Relaxed surfaces of SrMg2N2 (P-3m1)

Miller indices refer to the conventional cell with roughly a = 3.6 Å, c = 6.3 Å. A slab's termination, or an adsorbate's site, needn't be the most stable one. Unless it was free, the lattice is the bulk crystal's, which may come from another functional.

A (01-11) slab (6 Mg, 6 N and 3 Sr atoms), relaxed in RPBE:
15
Lattice="3.6749 0 0 -1.8375 7.2057 0 0 0 22.8126" pbc="T T F"
Mg 1.837 4.087 7.931
Sr 0 0.086 8.403
N 0 5.031 8.415
N 1.837 2.083 8.832
Mg 0 3.029 9.522
Mg 0 5.563 10.532
N 1.837 6.524 11.162
Sr 1.837 1.406 11.406
N 0 3.493 11.651
Mg 1.837 4.454 12.281
Mg 1.837 6.988 13.291
N 1.837 0.729 13.981
Sr 0 2.725 14.41
N 1.837 4.986 14.398
Mg 0 5.93 14.882

A (01-11) slab with H added as an adsorbate (1 H, 12 Mg, 12 N and 6 Sr atoms, net moment 0.6 μB), relaxed in RPBE with the first 18 atoms held:
31
Lattice="7.3498 0 0 -1.8375 7.2057 0 0 0 22.8126" pbc="T T F"
Mg 1.837 4.087 6.681
Mg 5.512 4.087 6.681
Sr 0 0.086 7.153
Sr 3.675 0.086 7.153
N 0 5.031 7.165
N 3.675 5.031 7.165
N 1.837 2.083 7.582
N 5.512 2.083 7.582
Mg 0 3.029 8.272
Mg 3.675 3.029 8.272
Mg 0 5.563 9.282
Mg 3.675 5.563 9.282
N 1.837 6.524 9.912
N 5.512 6.524 9.912
Sr 1.837 1.406 10.156
Sr 5.512 1.406 10.156
N 0 3.493 10.401
N 3.675 3.493 10.401
Mg 5.522 4.434 10.985
Mg 1.824 4.452 11.019
Mg 5.464 6.904 12.043
Mg 1.919 6.953 12.066
N 1.834 0.65 12.734
N 5.548 0.734 12.747
N 5.5 4.949 13.13
N 1.898 5.001 13.134
Sr -0.135 2.692 13.203
Sr 3.695 2.952 13.157
H 1.864 0.889 13.749
Mg 0.023 5.761 13.707
Mg 3.695 6.016 13.811

A (01-11) slab with H added as an adsorbate (1 H, 12 Mg, 12 N and 6 Sr atoms, net moment 0.8 μB), relaxed in RPBE with the first 18 atoms held:
31
Lattice="7.3498 0 0 -1.8375 7.2057 0 0 0 22.8126" pbc="T T F"
Mg 1.837 4.087 6.681
Mg 5.512 4.087 6.681
Sr 0 0.086 7.153
Sr 3.675 0.086 7.153
N 0 5.031 7.165
N 3.675 5.031 7.165
N 1.837 2.083 7.582
N 5.512 2.083 7.582
Mg 0 3.029 8.272
Mg 3.675 3.029 8.272
Mg 0 5.563 9.282
Mg 3.675 5.563 9.282
N 1.837 6.524 9.912
N 5.512 6.524 9.912
Sr 1.837 1.406 10.156
Sr 5.512 1.406 10.156
N 0 3.493 10.401
N 3.675 3.493 10.401
Mg 1.836 4.419 10.998
Mg 5.515 4.441 11.04
Mg 5.512 6.972 11.985
Mg 1.829 7.007 12.056
N 1.826 0.755 12.73
N 5.515 0.764 12.741
N 5.504 5.036 13.13
N 1.838 5.093 13.121
Sr -0.038 2.633 13.229
Sr 3.736 2.683 13.235
Mg -0.11 6.058 13.754
Mg 3.776 6.065 13.761
H 1.834 4.705 14.085
